Relaxed structures: P42/mnm MnF2(101) on I41/amd HfSiO4(110)

2 cells of MnF2(101) on 2 of HfSiO4(110), with [10-1] along [001]; the film is strained by +1.9% and −4.1% in the plane and +1.2% along its normal. The learned potential PET-MAD placed the film on the substrate, for up to three pairs of terminations. DFT then relaxed up to 6 Å on each side of the interface, with the rest of the substrate held and the rest of the film rigid, and the same atoms of each slab alone.

The interface (56 F, 16 Hf, 28 Mn, 64 O and 16 Si atoms), relaxed in r2SCAN+rVV10:
180
Lattice="3.2248 5.0152 0 -7.7998 5.0152 0 0 0 50.4" pbc="T T F"
O -1.344 1.078 6.575
O -0.925 3.926 6.559
O -3.632 6.093 6.575
O -3.213 8.941 6.559
Si -1.143 2.507 7.356
Si -3.43 7.522 7.356
Hf -5.045 5.013 7.617
Hf 0.467 5.013 7.617
O -2.492 2.213 8.308
O 0.192 2.814 8.326
O -4.78 7.228 8.308
O -2.095 7.83 8.326
O -3.614 4.593 9.013
O 1.898 4.593 9.013
O -6.482 5.442 9.002
O -0.97 5.442 9.002
Hf -3.9 2.509 9.824
Hf 1.612 2.509 9.824
Si -0.001 0.001 9.857
Si -2.289 5.016 9.857
O -0.131 1.361 10.714
O -2.152 3.653 10.709
O -2.419 6.377 10.714
O -4.44 8.668 10.709
O -4.907 3.651 11.305
O 0.606 3.651 11.305
O -5.18 6.379 11.302
O 0.333 6.379 11.302
Hf -1.144 2.508 12.167
Si -5.044 5.015 12.167
Si 0.469 5.015 12.167
Hf -3.431 7.523 12.167
O -6.348 4.573 13.025
O -0.835 4.574 13.025
O -3.74 5.457 13.025
O 1.773 5.457 13.025
O 0.308 2.066 13.627
O -2.596 2.949 13.627
O -1.979 7.081 13.627
O -4.883 7.965 13.627
Hf 0 0 14.485
Si -3.9 2.508 14.485
Si 1.612 2.508 14.485
Hf -2.288 5.015 14.485
O -4.039 3.877 15.343
O 1.473 3.877 15.343
O -6.048 6.153 15.343
O -0.536 6.153 15.343
O -1.005 1.138 15.945
O -1.283 3.877 15.945
O -3.292 6.153 15.945
O -3.571 8.893 15.945
Si -1.144 2.508 16.803
Hf -5.044 5.015 16.803
Hf 0.469 5.015 16.803
Si -3.431 7.523 16.803
O -2.448 2.066 17.661
O 0.16 2.949 17.661
O -4.735 7.081 17.661
O -2.127 7.965 17.661
O -3.592 4.574 18.264
O 1.921 4.574 18.264
O -6.496 5.457 18.264
O -0.984 5.457 18.264
Si 0 0 19.121
Hf -3.9 2.508 19.121
Hf 1.612 2.508 19.121
Si -2.288 5.015 19.121
O -0.118 1.363 19.994
O -2.13 3.65 19.975
O -2.412 6.382 19.991
O -4.42 8.667 19.981
O 0.378 6.375 20.548
O -4.887 3.66 20.596
O 0.639 3.661 20.586
O -5.149 6.376 20.56
Si -5.03 5.032 21.444
Si 0.489 5.033 21.432
Hf -3.4 7.546 21.448
Hf -1.09 2.538 21.451
O -6.341 4.622 22.311
O -0.837 4.625 22.271
O 1.791 5.45 22.327
O -3.72 5.468 22.315
O -2.571 2.889 22.81
O -4.874 7.894 22.855
O 0.345 2.215 22.983
O -1.957 7.202 22.965
Hf 3.194 5.02 23.739
Hf -2.291 5.066 23.726
Si -3.792 2.452 23.807
Si -6.083 7.436 23.882
O -0.624 6.052 24.61
O -6.289 6.064 24.749
O -3.509 3.742 24.755
O 2.145 3.613 24.949
F -1.143 1.078 25.131
F -3.351 6.167 25.178
F -0.56 3.601 25.735
F -2.507 8.644 25.884
Mn 0.186 1.835 26.536
Mn -0.135 5.447 26.506
Mn -4.192 7.946 26.524
Mn -3.92 4.269 26.636
F -3.243 2.411 27.366
F -7.44 4.965 27.441
F -2.047 5.207 27.396
F -5.857 7.428 27.525
F 0.795 5.124 28.335
F -0.515 2.449 28.439
F -3.21 7.673 28.44
F -4.47 4.971 28.467
Mn -2.364 2.071 29.265
Mn 1.191 3.322 29.313
Mn -6.35 4.607 29.256
Mn -2.685 5.855 29.285
F -2.223 4.013 30.117
F -0.984 6.767 30.131
F -6.182 6.509 30.163
F -4.933 9.266 30.158
F -1.572 1.669 31.203
F 0.461 3.907 31.203
F -5.472 4.177 31.203
F -3.439 6.414 31.203
Mn -1.394 3.627 32.04
Mn 2.168 4.881 32.04
Mn -5.294 6.134 32.04
Mn -1.732 7.388 32.04
F -3.249 3.347 32.877
F -1.216 5.584 32.877
F -7.149 5.854 32.877
F -5.116 8.092 32.877
F -0.552 3.256 33.956
F 1.481 5.494 33.956
F -4.451 5.764 33.956
F -2.418 8.001 33.956
Mn -0.036 1.452 34.792
Mn -3.936 3.96 34.792
Mn -0.374 5.214 34.792
Mn -4.274 7.721 34.792
F -2.229 4.934 35.629
F -0.196 7.171 35.629
F -6.129 7.441 35.629
F -4.096 9.679 35.629
F -0.723 2.065 36.708
F -4.623 4.573 36.708
F 0.469 4.843 36.708
F -3.431 7.351 36.708
Mn -2.578 1.785 37.544
Mn 0.984 3.039 37.544
Mn -6.478 4.293 37.544
Mn -2.916 5.547 37.544
F -2.401 3.742 38.381
F -6.3 6.25 38.381
F -1.209 6.521 38.381
F -5.109 9.028 38.381
F -1.736 1.415 39.46
F 0.297 3.652 39.46
F -5.636 3.922 39.46
F -3.603 6.16 39.46
Mn -1.558 3.372 40.297
Mn 2.004 4.626 40.297
Mn -5.458 5.88 40.297
Mn -1.896 7.133 40.297
F -3.413 3.092 41.133
F -1.38 5.329 41.133
F -7.313 5.6 41.133
F -5.28 7.837 41.133
F -0.715 3.002 42.212
F 1.318 5.239 42.212
F -4.615 5.509 42.212
F -2.582 7.746 42.212
Mn -0.2 1.198 43.049
Mn -4.1 3.705 43.049
Mn -0.538 4.959 43.049
Mn -4.438 7.466 43.049
F -2.393 4.679 43.885
F -0.36 6.916 43.885
F -6.293 7.187 43.885
F -4.26 9.424 43.885

The strained slab of P42/mnm MnF2(101) alone (56 F and 28 Mn atoms), relaxed in r2SCAN+rVV10:
84
Lattice="3.2248 5.0152 0 -7.7998 5.0152 0 0 0 32" pbc="T T F"
F -1.325 0.913 6.981
F -5.225 3.421 6.981
F -0.127 3.688 6.981
F -4.027 6.195 6.981
Mn 0.236 1.881 7.771
Mn -3.664 4.389 7.771
Mn 0.105 5.51 7.771
Mn -3.794 8.018 7.771
F -3.022 2.543 8.52
F -6.922 5.05 8.52
F -1.84 5.327 8.52
F -5.74 7.834 8.52
F -0.334 2.436 9.711
F -4.234 4.944 9.711
F 0.847 5.222 9.711
F -3.053 7.729 9.711
Mn -2.222 2.172 10.484
Mn 1.39 3.394 10.484
Mn -6.122 4.679 10.484
Mn -2.51 5.902 10.484
F -2.033 4.096 11.333
F -5.933 6.603 11.333
F -0.838 6.872 11.333
F -4.738 9.379 11.332
F -1.377 1.75 12.411
F 0.656 3.987 12.411
F -5.277 4.258 12.411
F -3.244 6.495 12.411
Mn -1.199 3.707 13.248
Mn 2.363 4.961 13.248
Mn -5.099 6.215 13.248
Mn -1.537 7.469 13.248
F -3.055 3.427 14.084
F -1.022 5.665 14.084
F -6.955 5.935 14.084
F -4.922 8.172 14.084
F -0.357 3.337 15.164
F 1.676 5.574 15.164
F -4.257 5.845 15.164
F -2.224 8.082 15.164
Mn 0.158 1.533 16
Mn -3.741 4.04 16
Mn -0.179 5.294 16
Mn -4.079 7.802 16
F -3.226 2.236 16.837
F -7.126 4.744 16.837
F -2.034 5.014 16.837
F -5.934 7.522 16.837
F -0.528 2.146 17.916
F -4.428 4.653 17.916
F 0.663 4.924 17.916
F -3.236 7.431 17.916
Mn -2.384 1.866 18.752
Mn 1.179 3.12 18.752
Mn -6.283 4.373 18.752
Mn -2.721 5.627 18.752
F -2.206 3.823 19.589
F -6.106 6.331 19.589
F -1.014 6.601 19.589
F -4.914 9.109 19.589
F -1.541 1.495 20.668
F 0.492 3.733 20.668
F -5.441 4.003 20.668
F -3.408 6.24 20.668
Mn -1.363 3.453 21.505
Mn 2.199 4.706 21.505
Mn -5.263 5.96 21.505
Mn -1.701 7.214 21.505
F -3.219 3.173 22.341
F -1.186 5.41 22.341
F -7.118 5.68 22.341
F -5.085 7.918 22.341
F -0.521 3.082 23.42
F 1.512 5.319 23.42
F -4.421 5.59 23.42
F -2.388 7.827 23.42
Mn -0.005 1.278 24.257
Mn -3.905 3.786 24.257
Mn -0.343 5.04 24.257
Mn -4.243 7.547 24.257
F -2.198 4.76 25.093
F -0.165 6.997 25.093
F -6.098 7.267 25.093
F -4.065 9.504 25.093
